Relaxed point defects in Ga2TeSe (R3m)

Each is one defect in a periodic cell, named by the atoms that it adds and removes. Nearby atoms may have rearranged, and its site needn't be the most stable one. Unless it was free, the lattice is the bulk crystal's, which may come from another functional.

Ga in place of one Se atom (Ga25Se11Te12, charge -1), relaxed in r2SCAN+rVV10:
48
Lattice="-7.8436 2.2642 -8.2458 -1.9609 -7.9249 -8.2458 -9.8045 1.1321 8.2458" pbc="T T T"
Ga -9.809 -5.677 -14.101
Se -9.772 -3.445 -12.994
Te -11.751 -2.295 -9.551
Te -5.931 -5.641 -9.494
Te -7.853 -2.307 -9.488
Te -9.805 -5.655 -9.324
Ga -15.697 -4.534 -8.29
Ga -9.821 -1.139 -8.219
Ga -11.813 -4.49 -8.048
Ga -7.819 -4.509 -7.991
Ga -15.717 -4.528 -5.857
Ga -13.696 -1.137 -5.851
Ga -3.873 -4.55 -5.832
Ga -9.81 -1.132 -5.786
Ga -5.877 -1.068 -5.846
Ga -11.784 -4.523 -5.581
Ga -7.829 -4.509 -5.517
Ga -9.815 -5.676 -4.795
Se -15.668 -2.273 -4.774
Se -3.943 -2.27 -4.758
Se -13.857 -5.675 -4.698
Se -5.745 -5.665 -4.676
Se -11.797 -2.182 -4.674
Se -7.775 -2.135 -4.687
Se -13.658 1.044 -4.685
Se -9.782 1.142 -4.731
Se -5.894 1.169 -4.739
Te -11.77 -4.535 -1.377
Te -7.836 -4.528 -1.363
Te -15.693 2.275 -1.4
Te -13.708 -1.125 -1.311
Te -9.767 -1.109 -1.271
Te -5.908 -1.092 -1.271
Te -1.993 -1.145 -1.315
Te -11.726 2.274 -1.286
Ga -13.72 -3.399 -0.015
Ga -9.808 -3.411 -0.039
Ga -5.866 -3.388 -0.033
Ga -15.686 0.022 -0.031
Ga -11.749 0.006 0.02
Ga -3.931 0.008 0.034
Ga -7.846 -0.032 0.222
Ga -9.81 -3.447 2.389
Ga -11.768 -0.01 2.453
Ga -3.921 0.007 2.465
Ga -7.854 -0.033 2.698
Se -9.877 -1.272 3.553
Ga -9.809 1.126 8.2

Ga in place of one Se atom (Ga25Se11Te12, charge -3), loosely relaxed in r2SCAN+rVV10:
48
Lattice="-7.8436 2.2642 -8.2458 -1.9609 -7.9249 -8.2458 -9.8045 1.1321 8.2458" pbc="T T T"
Ga -9.789 -5.655 -14.149
Se -9.755 -3.429 -13.036
Te -5.915 -5.628 -9.491
Te -11.747 -2.295 -9.514
Te -7.857 -2.297 -9.54
Te -9.796 -5.659 -9.403
Ga -15.694 -4.53 -8.345
Ga -3.901 -4.538 -8.221
Ga -5.906 -1.155 -8.217
Ga -9.796 -1.126 -8.227
Ga -11.786 -4.532 -8.02
Ga -7.838 -4.491 -7.991
Ga -15.674 -4.533 -5.907
Ga -3.941 -4.552 -5.8
Ga -5.921 -1.178 -5.798
Ga -13.663 -1.071 -5.839
Ga -9.793 -1.109 -5.793
Ga -11.501 -4.671 -5.551
Ga -8.151 -4.665 -5.516
Se -13.825 -5.689 -4.762
Se -15.662 -2.266 -4.817
Se -9.75 1.177 -4.768
Se -5.881 1.157 -4.815
Se -5.826 -5.684 -4.71
Se -3.93 -2.283 -4.714
Se -11.762 -2.187 -4.741
Se -7.851 -2.166 -4.664
Se -13.641 1.104 -4.685
Ga -9.835 -5.693 -3.965
Te -11.791 -4.519 -1.423
Te -7.812 -4.528 -1.426
Te -15.697 2.206 -1.394
Te -13.749 -1.146 -1.307
Te -9.775 -1.095 -1.286
Te -5.894 -1.115 -1.312
Te -1.987 -1.132 -1.336
Te -11.716 2.259 -1.313
Ga -11.753 -6.783 -0.093
Ga -9.801 -3.42 -0.101
Ga -5.892 -3.393 -0.013
Ga -11.78 -0.004 0.001
Ga -3.943 0.006 0.021
Ga -7.817 -0.022 0.22
Ga -9.797 -3.41 2.336
Ga -11.788 -0.013 2.428
Ga -3.921 0.011 2.455
Ga -7.825 0.304 2.689
Se -9.858 -1.219 3.451

Ga in place of one Se atom (Ga25Se11Te12, charge -2, atomic moments summing to 0.5 μB), loosely relaxed in r2SCAN+rVV10:
48
Lattice="-7.8436 2.2642 -8.2458 -1.9609 -7.9249 -8.2458 -9.8045 1.1321 8.2458" pbc="T T T"
Ga -9.799 -5.666 -14.137
Se -9.758 -3.443 -13.02
Te -5.928 -5.639 -9.492
Te -11.749 -2.304 -9.532
Te -7.86 -2.303 -9.508
Te -9.794 -5.653 -9.348
Ga -15.705 -4.528 -8.326
Ga -5.892 -1.129 -8.253
Ga -9.814 -1.131 -8.221
Ga -11.797 -4.514 -8.019
Ga -7.823 -4.499 -7.981
Ga -15.695 -4.534 -5.889
Ga -3.902 -4.561 -5.819
Ga -13.689 -1.109 -5.849
Ga -9.8 -1.117 -5.789
Ga -5.895 -1.111 -5.827
Ga -11.658 -4.588 -5.546
Ga -7.968 -4.574 -5.504
Se -15.676 -2.274 -4.805
Se -9.762 1.162 -4.752
Se -5.889 1.173 -4.781
Se -13.854 -5.688 -4.723
Se -5.773 -5.678 -4.685
Se -3.941 -2.284 -4.746
Se -11.783 -2.17 -4.707
Se -7.807 -2.138 -4.677
Se -13.64 1.066 -4.689
Ga -9.824 -5.691 -4.339
Te -11.791 -4.518 -1.407
Te -7.812 -4.521 -1.401
Te -15.694 2.237 -1.422
Te -13.726 -1.132 -1.316
Te -9.767 -1.105 -1.278
Te -5.907 -1.099 -1.287
Te -1.987 -1.141 -1.33
Te -11.723 2.272 -1.292
Ga -9.804 -3.421 -0.08
Ga -13.718 -3.399 0
Ga -5.874 -3.391 -0.026
Ga -11.764 -0.001 0.009
Ga -3.933 0.002 0.029
Ga -7.836 -0.024 0.228
Ga -9.807 -3.426 2.354
Ga -11.782 -0.012 2.44
Ga -3.917 0.011 2.461
Ga -7.84 0.11 2.704
Se -9.879 -1.251 3.506
Ga -9.793 1.137 8.162

Te in place of one Ga atom (Ga23Se12Te13, charge +1), relaxed in r2SCAN+rVV10:
48
Lattice="-7.8436 2.2642 -8.2458 -1.9609 -7.9249 -8.2458 -9.8045 1.1321 8.2458" pbc="T T T"
Ga -9.812 -5.666 -16.238
Te -9.805 -5.658 -13.45
Se -9.836 -2.949 -12.942
Te -5.882 -5.672 -9.616
Te -9.802 -5.649 -9.598
Te -11.788 -2.263 -9.58
Te -7.847 -2.261 -9.597
Ga -11.772 -4.534 -8.274
Ga -7.83 -4.528 -8.275
Ga -4.001 -4.461 -8.275
Ga -5.862 -1.219 -8.259
Ga -15.606 -4.488 -8.201
Ga -9.818 -1.221 -8.229
Ga -13.727 -1.137 -8.223
Ga -4.02 -4.414 -5.864
Ga -5.822 -1.271 -5.85
Ga -11.72 -4.574 -5.843
Ga -15.501 -4.523 -5.793
Ga -7.829 -4.528 -5.834
Ga -9.869 -1.299 -5.821
Ga -13.745 -1.144 -5.791
Se -13.605 -5.7 -4.687
Se -9.761 -5.645 -4.725
Se -5.886 -5.648 -4.712
Se -11.81 -2.356 -4.692
Se -15.684 -2.265 -4.676
Se -7.827 -2.286 -4.719
Se -3.884 -2.257 -4.665
Se -10.185 0.909 -4.672
Se -5.503 0.883 -4.679
Se -13.827 1.14 -4.715
Te -13.712 -1.116 -1.412
Te -7.84 -4.527 -1.316
Te -5.894 -1.16 -1.333
Te -9.816 -1.14 -1.344
Te -11.78 2.257 -1.342
Te -11.758 -4.569 -1.082
Te -1.928 -1.119 -1.097
Te -15.713 2.294 -1.086
Ga -9.731 -3.346 0.039
Ga -11.779 -0.007 -0.017
Ga -7.855 0.007 -0.04
Ga -4.002 0.032 0.007
Ga -9.703 -3.247 2.444
Ga -11.757 0.002 2.418
Ga -4.094 0.031 2.416
Ga -7.869 0.062 2.389
Se -9.775 -1.024 3.549

Te in place of one Ga atom (Ga23Se12Te13, charge +3), loosely relaxed in r2SCAN+rVV10:
48
Lattice="-7.8436 2.2642 -8.2458 -1.9609 -7.9249 -8.2458 -9.8045 1.1321 8.2458" pbc="T T T"
Ga -9.805 -5.655 -13.487
Se -9.786 -3.325 -12.961
Te -9.831 -5.673 -9.552
Te -5.893 -5.662 -9.599
Te -11.8 -2.285 -9.594
Te -7.851 -2.262 -9.603
Ga -11.789 -4.535 -8.227
Ga -7.86 -4.528 -8.244
Ga -4.02 -4.501 -8.202
Ga -15.598 -4.444 -8.164
Ga -9.827 -1.256 -8.212
Ga -5.887 -1.225 -8.229
Ga -13.709 -1.117 -8.225
Te -7.887 2.217 -8.242
Ga -11.769 -4.53 -5.793
Ga -7.862 -4.535 -5.805
Ga -3.994 -4.504 -5.774
Ga -9.799 -1.208 -5.787
Ga -5.896 -1.193 -5.794
Ga -13.699 -1.114 -5.786
Ga -15.597 -4.475 -5.744
Se -13.7 -5.662 -4.652
Se -9.81 -5.66 -4.708
Se -5.904 -5.651 -4.673
Se -11.757 -2.275 -4.685
Se -7.839 -2.283 -4.689
Se -3.917 -2.257 -4.69
Se -13.732 1.144 -4.685
Se -9.866 1.097 -4.719
Se -5.817 1.109 -4.719
Se -15.637 -2.242 -4.645
Te -2.154 -1.248 -1.372
Te -7.835 -4.512 -1.314
Te -11.726 -4.391 -1.296
Te -9.823 -1.152 -1.328
Te -13.693 -1.135 -1.329
Te -5.914 -1.141 -1.34
Te -15.53 2.218 -1.343
Te -11.802 2.251 -1.333
Ga -11.752 0.007 0.038
Ga -7.859 -0.004 0.025
Ga -4.032 0.055 0.036
Ga -9.686 -3.34 0.1
Ga -9.706 -3.332 2.518
Ga -11.752 0.02 2.465
Ga -7.853 0.011 2.456
Ga -3.99 0.049 2.462
Se -9.796 -1.094 3.595

Te in place of one Ga atom (Ga23Se12Te13, charge -1), relaxed in r2SCAN+rVV10:
48
Lattice="-7.8436 2.2642 -8.2458 -1.9609 -7.9249 -8.2458 -9.8045 1.1321 8.2458" pbc="T T T"
Se -9.75 -3.048 -12.733
Te -9.77 -5.64 -9.665
Te -5.837 -5.606 -9.553
Te -11.791 -2.246 -9.599
Te -7.826 -2.213 -9.538
Ga -11.734 -4.53 -8.32
Ga -7.841 -4.505 -8.262
Ga -15.63 -4.477 -8.228
Ga -9.836 -1.144 -8.237
Ga -5.854 -1.138 -8.188
Ga -3.926 -4.509 -8.117
Ga -7.848 2.166 -8.087
Ga -11.686 -4.555 -5.893
Ga -15.463 -4.476 -5.823
Ga -7.797 -4.486 -5.824
Ga -9.892 -1.176 -5.813
Ga -13.747 -1.12 -5.805
Ga -5.799 -1.125 -5.774
Ga -3.805 -4.513 -5.696
Te -7.87 1.483 -5.546
Se -9.747 -5.618 -4.755
Se -13.911 1.171 -4.757
Se -13.555 -5.658 -4.747
Se -5.89 -5.648 -4.725
Se -11.822 -2.374 -4.743
Se -3.895 -2.269 -4.672
Se -15.663 -2.231 -4.711
Se -7.843 -2.243 -4.743
Se -10.441 0.922 -4.634
Se -5.305 0.991 -4.605
Te -7.862 -4.485 -1.285
Te -13.719 -1.16 -1.301
Te -9.844 -1.146 -1.324
Te -5.915 -1.126 -1.346
Te -11.776 2.267 -1.344
Te -1.98 -1.105 -1.242
Te -15.669 2.28 -1.226
Te -11.747 -4.583 -1.095
Ga -7.881 0.044 -0.052
Ga -5.871 -3.373 0.013
Ga -11.785 0.014 0.014
Ga -3.999 0.053 -0.015
Ga -9.775 -3.345 0.122
Ga -7.931 0.078 2.373
Ga -4.155 0.051 2.394
Ga -9.857 -3.31 2.543
Ga -11.777 -0.001 2.451
Se -9.79 -1.006 3.547

Te in place of one Ga atom (Ga23Se12Te13, charge -3), loosely relaxed in r2SCAN+rVV10:
48
Lattice="-7.8436 2.2642 -8.2458 -1.9609 -7.9249 -8.2458 -9.8045 1.1321 8.2458" pbc="T T T"
Se -9.767 -3.006 -12.527
Te -9.77 -5.652 -9.658
Te -11.795 -2.259 -9.519
Te -5.819 -5.651 -9.386
Te -7.815 -2.189 -9.402
Ga -11.712 -4.549 -8.267
Ga -7.869 -4.521 -8.207
Ga -9.84 -0.981 -8.21
Ga -15.845 -4.611 -8.132
Ga -3.796 -4.604 -8.092
Ga -13.745 -1.185 -8.147
Te -7.799 1.873 -6.406
Ga -11.717 -4.536 -5.858
Ga -7.798 -4.47 -5.793
Ga -13.76 -1.181 -5.751
Ga -9.814 -0.87 -5.757
Ga -5.939 -0.764 -5.754
Ga -15.857 -4.62 -5.676
Ga -3.731 -4.563 -5.67
Se -3.983 -2.26 -4.852
Se -5.844 -5.663 -4.761
Se -13.632 -5.644 -4.806
Se -11.768 -2.327 -4.795
Se -7.842 -2.155 -4.807
Se -13.816 1.159 -4.839
Se -9.756 -5.605 -4.717
Se -15.743 -2.273 -4.702
Se -10.4 0.838 -4.177
Se -5.311 0.863 -4.108
Te -2.113 -1.206 -1.657
Te -15.529 2.185 -1.635
Te -11.76 -4.438 -1.488
Te -9.785 -1.187 -1.25
Te -7.894 -4.566 -1.167
Te -13.724 -1.184 -1.19
Te -5.883 -1.155 -1.157
Te -11.808 2.289 -1.225
Ga -11.741 -0.005 0.038
Ga -7.866 0.066 0.016
Ga -9.901 -3.455 0.123
Ga -3.782 -0.068 0.072
Ga -15.635 0.165 0.081
Ga -7.887 0.077 2.42
Ga -3.795 -0.094 2.525
Ga -11.793 0 2.461
Ga -9.946 -3.414 2.572
Se -9.78 -1.047 3.51
Ga -9.812 1.036 7.65

Te in place of one Ga atom (Ga23Se12Te13, charge -5), loosely relaxed in r2SCAN+rVV10:
48
Lattice="-7.8436 2.2642 -8.2458 -1.9609 -7.9249 -8.2458 -9.8045 1.1321 8.2458" pbc="T T T"
Se -9.727 -2.969 -12.512
Te -9.71 -5.626 -9.613
Te -11.805 -2.234 -9.563
Te -7.958 -2.177 -9.288
Te -5.826 -5.912 -9.235
Ga -11.691 -4.515 -8.29
Ga -15.814 -4.57 -8.155
Ga -7.76 -4.519 -8.162
Ga -3.862 -4.684 -8.083
Ga -5.962 -1.002 -8.12
Ga -10.221 -0.622 -8.099
Te -8.257 1.997 -6.469
Ga -11.707 -4.487 -5.882
Ga -13.715 -1.137 -5.82
Ga -15.79 -4.584 -5.705
Ga -3.714 -4.578 -5.664
Ga -7.728 -4.442 -5.745
Ga -5.83 -0.9 -5.7
Ga -9.583 -0.692 -5.739
Ga -11.522 2.273 -5.609
Se -13.63 -5.634 -4.856
Se -11.796 -2.316 -4.83
Se -3.9 -2.241 -4.843
Se -13.862 1.087 -4.753
Se -9.752 -5.621 -4.749
Se -15.704 -2.267 -4.73
Se -7.725 -2.201 -4.684
Se -5.799 -5.496 -4.601
Se -5.453 0.971 -4.265
Se -10.414 0.801 -4.018
Te -1.993 -1.203 -2.051
Te -11.767 -4.416 -1.485
Te -15.558 2.182 -1.546
Te -7.931 -4.579 -1.263
Te -5.858 -1.162 -1.294
Te -9.781 -1.192 -1.227
Te -11.804 2.296 -1.239
Te -13.819 -1.211 -1.121
Ga -5.946 -3.423 0.014
Ga -11.778 -0.023 0.001
Ga -7.781 0.042 -0.028
Ga -9.891 -3.48 0.111
Ga -3.68 -0.668 0.285
Ga -11.745 0.012 2.414
Ga -7.79 0.049 2.375
Ga -9.904 -3.434 2.556
Se -9.731 -1.044 3.404
Ga -9.938 1.012 7.56

Te in place of one Ga atom (Ga23Se12Te13, charge +2, atomic moments summing to 0.6 μB), loosely relaxed in r2SCAN+rVV10:
48
Lattice="-7.8436 2.2642 -8.2458 -1.9609 -7.9249 -8.2458 -9.8045 1.1321 8.2458" pbc="T T T"
Ga -9.91 -5.595 -13.526
Se -9.81 -3.273 -12.863
Te -5.869 -5.661 -9.566
Te -11.783 -2.27 -9.58
Te -7.84 -2.254 -9.57
Te -9.8 -5.67 -9.542
Ga -15.662 -4.55 -8.271
Ga -11.75 -4.527 -8.219
Ga -7.837 -4.52 -8.236
Ga -3.983 -4.528 -8.156
Ga -9.827 -1.216 -8.209
Ga -13.721 -1.131 -8.223
Te -7.835 2.163 -8.06
Ga -5.904 -1.124 -5.868
Ga -15.668 -4.49 -5.834
Ga -11.769 -4.518 -5.794
Ga -7.861 -4.505 -5.806
Ga -9.812 -1.177 -5.775
Ga -13.708 -1.136 -5.789
Ga -3.986 -4.478 -5.732
Se -13.741 -5.645 -4.707
Se -9.806 -5.648 -4.713
Se -5.918 -5.632 -4.66
Se -15.656 -2.269 -4.68
Se -11.763 -2.278 -4.662
Se -7.82 -2.236 -4.714
Se -3.948 -2.203 -4.693
Se -13.744 1.124 -4.694
Se -5.882 1.146 -4.724
Se -9.92 1.085 -4.619
Te -15.395 2.118 -1.607
Te -7.835 -4.535 -1.314
Te -13.663 -1.203 -1.343
Te -9.805 -1.168 -1.309
Te -2.094 -1.165 -1.276
Te -5.896 -1.145 -1.331
Te -11.721 2.246 -1.32
Te -11.752 -4.501 -1.206
Ga -15.625 -0.011 -0.072
Ga -11.756 -0.009 0.018
Ga -7.85 -0.012 0.024
Ga -9.71 -3.378 0.087
Ga -4.042 0.056 0.065
Ga -11.771 0.023 2.443
Ga -9.744 -3.353 2.509
Ga -7.857 0.014 2.453
Ga -3.982 0.045 2.492
Se -9.814 -1.101 3.572

Te in place of one Ga atom (Ga23Se12Te13, charge -4, atomic moments summing to 0.6 μB), loosely relaxed in r2SCAN+rVV10:
48
Lattice="-7.8436 2.2642 -8.2458 -1.9609 -7.9249 -8.2458 -9.8045 1.1321 8.2458" pbc="T T T"
Se -9.748 -2.983 -12.509
Te -9.799 -5.673 -9.698
Te -11.834 -2.28 -9.465
Te -5.858 -5.709 -9.354
Te -7.834 -2.223 -9.414
Ga -11.727 -4.603 -8.243
Ga -7.919 -4.55 -8.176
Ga -9.882 -0.993 -8.201
Ga -15.847 -4.589 -8.107
Ga -3.811 -4.64 -8.12
Ga -13.808 -1.183 -8.111
Ga -5.873 -1.004 -8.135
Te -7.999 2.066 -6.401
Ga -9.256 -0.292 -5.929
Ga -11.742 -4.51 -5.829
Ga -3.72 -4.634 -5.697
Ga -7.79 -4.419 -5.748
Ga -13.728 -1.213 -5.71
Ga -5.774 -0.913 -5.699
Ga -11.638 2.137 -5.695
Ga -15.758 -4.594 -5.637
Se -13.634 -5.692 -4.788
Se -5.826 -5.686 -4.787
Se -11.786 -2.345 -4.814
Se -3.907 -2.31 -4.836
Se -7.802 -2.056 -4.809
Se -13.846 1.148 -4.818
Se -9.781 -5.605 -4.702
Se -15.732 -2.264 -4.641
Se -5.404 0.91 -4.202
Se -10.468 0.761 -4.142
Te -2.131 -1.234 -1.713
Te -15.575 2.172 -1.579
Te -11.766 -4.451 -1.526
Te -9.812 -1.208 -1.259
Te -7.912 -4.574 -1.209
Te -13.77 -1.203 -1.184
Te -5.913 -1.183 -1.196
Te -11.84 2.281 -1.231
Ga -11.769 -0.022 0.016
Ga -7.879 0.058 -0.004
Ga -9.914 -3.478 0.126
Ga -3.805 -0.159 0.087
Ga -11.75 -0.015 2.437
Ga -7.856 0.109 2.404
Ga -9.894 -3.415 2.591
Se -9.755 -1.039 3.484
Ga -9.877 1.029 7.606

Se in place of one Ga atom (Ga23Se13Te12, charge +1), loosely relaxed in r2SCAN+rVV10:
48
Lattice="-7.8436 2.2642 -8.2458 -1.9609 -7.9249 -8.2458 -9.8045 1.1321 8.2458" pbc="T T T"
Ga -9.801 -5.664 -13.604
Se -9.802 -3.317 -12.901
Te -9.823 -5.684 -9.555
Te -5.848 -5.684 -9.568
Te -7.846 -2.301 -9.563
Te -11.734 -2.197 -9.55
Ga -15.794 -4.578 -8.318
Ga -7.831 -4.57 -8.252
Ga -11.777 -4.508 -8.252
Ga -13.723 -1.129 -8.22
Ga -9.752 -1.242 -8.126
Se -2.953 -7.344 -7.601
Ga -15.644 -4.496 -5.886
Ga -5.9 -1.166 -5.885
Ga -7.846 -4.553 -5.82
Ga -11.764 -4.532 -5.824
Ga -3.967 -4.477 -5.807
Ga -13.714 -1.122 -5.783
Ga -9.79 -1.221 -5.711
Se -13.727 -5.661 -4.737
Se -9.809 -5.658 -4.723
Se -5.874 -5.677 -4.727
Se -15.641 -2.286 -4.668
Se -11.774 -2.303 -4.666
Se -7.8 -2.308 -4.692
Se -3.934 -2.216 -4.701
Se -13.747 1.131 -4.693
Se -9.868 1.077 -4.656
Se -5.841 1.112 -4.736
Te -5.937 -1.161 -1.36
Te -13.763 -1.041 -1.382
Te -15.788 2.334 -1.398
Te -7.824 -4.532 -1.313
Te -9.86 -1.206 -1.291
Te -11.761 2.28 -1.324
Te -11.735 -4.535 -1.084
Te -1.842 -1.141 -1.112
Ga -15.735 0.133 -0.077
Ga -13.79 -3.236 -0.001
Ga -11.795 0.017 -0.007
Ga -7.871 -0.031 0.011
Ga -4.026 -0.034 -0.013
Ga -9.669 -3.393 0.135
Ga -11.777 0.004 2.421
Ga -3.981 -0.007 2.424
Ga -9.726 -3.365 2.545
Ga -7.86 0 2.452
Se -9.819 -1.104 3.572

Se in place of one Ga atom (Ga23Se13Te12, charge -1), relaxed in r2SCAN+rVV10:
48
Lattice="-7.8436 2.2642 -8.2458 -1.9609 -7.9249 -8.2458 -9.8045 1.1321 8.2458" pbc="T T T"
Se -10.525 -5.276 -13.92
Se -9.671 -2.976 -12.941
Te -9.807 -5.635 -9.66
Te -5.858 -5.655 -9.581
Te -11.802 -2.286 -9.622
Te -7.797 -2.245 -9.555
Ga -11.772 -4.549 -8.29
Ga -7.844 -4.538 -8.276
Ga -9.829 -1.225 -8.277
Ga -3.968 -4.471 -8.201
Ga -13.726 -1.137 -8.246
Ga -15.669 -4.506 -8.103
Ga -5.907 -1.122 -8.097
Ga -2.124 -7.828 -8.025
Ga -11.755 -4.601 -5.86
Ga -9.881 -1.339 -5.87
Ga -7.787 -4.532 -5.836
Ga -3.885 -4.467 -5.785
Ga -13.737 -1.158 -5.816
Ga -15.688 -4.601 -5.681
Ga -5.832 -1.034 -5.677
Se -5.855 -5.702 -4.753
Se -9.754 -5.639 -4.758
Se -10.175 0.792 -4.761
Se -13.843 1.132 -4.765
Se -13.63 -5.691 -4.697
Se -11.819 -2.396 -4.733
Se -7.85 -2.299 -4.732
Se -3.915 -2.25 -4.665
Se -15.666 -2.238 -4.711
Se -5.636 1.033 -4.496
Te -5.923 -1.162 -1.357
Te -9.846 -1.11 -1.359
Te -7.855 -4.56 -1.288
Te -13.779 -1.076 -1.291
Te -11.829 2.253 -1.297
Te -11.779 -4.5 -1.206
Te -1.97 -1.146 -1.223
Te -15.793 2.346 -1.039
Ga -7.871 0.034 -0.068
Ga -9.76 -3.334 0.01
Ga -11.791 -0.008 0.034
Ga -3.993 0.002 -0.025
Ga -9.686 -3.229 2.417
Ga -4.023 -0.058 2.393
Ga -7.866 0.066 2.364
Ga -11.781 0 2.469
Se -9.747 -1.006 3.532

Se in place of one Ga atom (Ga23Se13Te12, charge -3), relaxed in r2SCAN+rVV10:
48
Lattice="-7.8436 2.2642 -8.2458 -1.9609 -7.9249 -8.2458 -9.8045 1.1321 8.2458" pbc="T T T"
Se -9.742 -3.248 -12.766
Te -9.781 -5.657 -9.68
Te -11.822 -2.277 -9.605
Te -7.821 -2.193 -9.465
Te -5.818 -5.653 -9.419
Ga -11.71 -4.538 -8.283
Ga -9.903 -1.055 -8.273
Ga -7.869 -4.513 -8.248
Ga -13.718 -1.18 -8.154
Ga -15.792 -4.564 -8.11
Ga -3.866 -4.575 -8.044
Se -7.902 1.353 -6.365
Ga -11.7 -4.475 -5.87
Ga -9.644 -0.642 -5.875
Ga -7.802 -4.423 -5.828
Ga -6.076 -0.588 -5.842
Ga -13.698 -1.181 -5.745
Ga -15.746 -4.576 -5.647
Ga -3.753 -4.484 -5.636
Se -13.855 1.185 -4.852
Se -13.601 -5.619 -4.816
Se -11.735 -2.304 -4.793
Se -3.976 -2.217 -4.805
Se -7.84 -2.108 -4.84
Se -9.753 -5.578 -4.746
Se -5.882 -5.614 -4.749
Se -15.679 -2.236 -4.669
Se -10.489 0.848 -4.174
Se -5.294 0.928 -4.154
Te -2.109 -1.174 -1.595
Te -15.545 2.214 -1.543
Te -9.808 -1.191 -1.294
Te -11.746 -4.599 -1.19
Te -7.876 -4.542 -1.185
Te -13.688 -1.22 -1.243
Te -5.887 -1.15 -1.17
Te -11.815 2.273 -1.209
Ga -15.591 0.077 0.041
Ga -7.895 0.06 -0.009
Ga -11.746 -0.028 0.053
Ga -3.829 -0.044 0.088
Ga -9.819 -3.399 0.162
Ga -7.923 0.096 2.402
Ga -11.814 -0.004 2.482
Ga -9.877 -3.368 2.591
Ga -3.864 -0.047 2.55
Se -9.794 -1.028 3.549
Ga -9.822 0.852 7.901

Se in place of one Ga atom (Ga23Se13Te12, charge -5), loosely relaxed in r2SCAN+rVV10:
48
Lattice="-7.8436 2.2642 -8.2458 -1.9609 -7.9249 -8.2458 -9.8045 1.1321 8.2458" pbc="T T T"
Se -9.773 -3.019 -12.575
Te -9.754 -5.659 -9.602
Te -11.801 -2.281 -9.482
Te -7.798 -2.307 -9.436
Te -5.833 -5.988 -9.193
Ga -15.777 -4.57 -8.161
Ga -11.733 -4.587 -8.248
Ga -7.772 -4.605 -8.165
Ga -5.893 -1.059 -8.16
Ga -9.89 -0.932 -8.248
Ga -3.929 -4.694 -8.031
Se -8.31 1.974 -6.468
Ga -9.376 -0.235 -5.964
Ga -11.758 -4.476 -5.845
Ga -7.762 -4.341 -5.755
Ga -13.693 -1.087 -5.796
Ga -15.762 -4.569 -5.717
Ga -5.814 -0.891 -5.739
Ga -3.812 -4.511 -5.611
Se -11.802 -2.299 -4.861
Se -13.653 -5.649 -4.8
Se -9.763 -5.594 -4.784
Se -3.889 -2.168 -4.82
Se -7.832 -2.021 -4.842
Se -15.687 -2.268 -4.729
Se -13.845 1.135 -4.736
Se -5.894 -5.257 -4.447
Se -5.562 1.056 -4.383
Se -10.405 0.75 -4.051
Te -1.983 -1.314 -1.899
Te -15.609 2.2 -1.476
Te -5.934 -1.207 -1.418
Te -11.798 -4.499 -1.348
Te -11.815 2.253 -1.271
Te -7.922 -4.573 -1.238
Te -13.791 -1.262 -1.167
Te -9.802 -1.234 -1.249
Ga -7.789 -0.016 -0.053
Ga -5.934 -3.361 0.036
Ga -11.777 -0.057 -0.011
Ga -9.873 -3.482 0.143
Ga -3.763 -0.862 0.374
Ga -11.735 0.039 2.402
Ga -7.776 0.05 2.364
Ga -9.901 -3.427 2.578
Ga -3.586 0.176 2.668
Se -9.735 -1.031 3.409
Ga -9.973 0.957 7.732
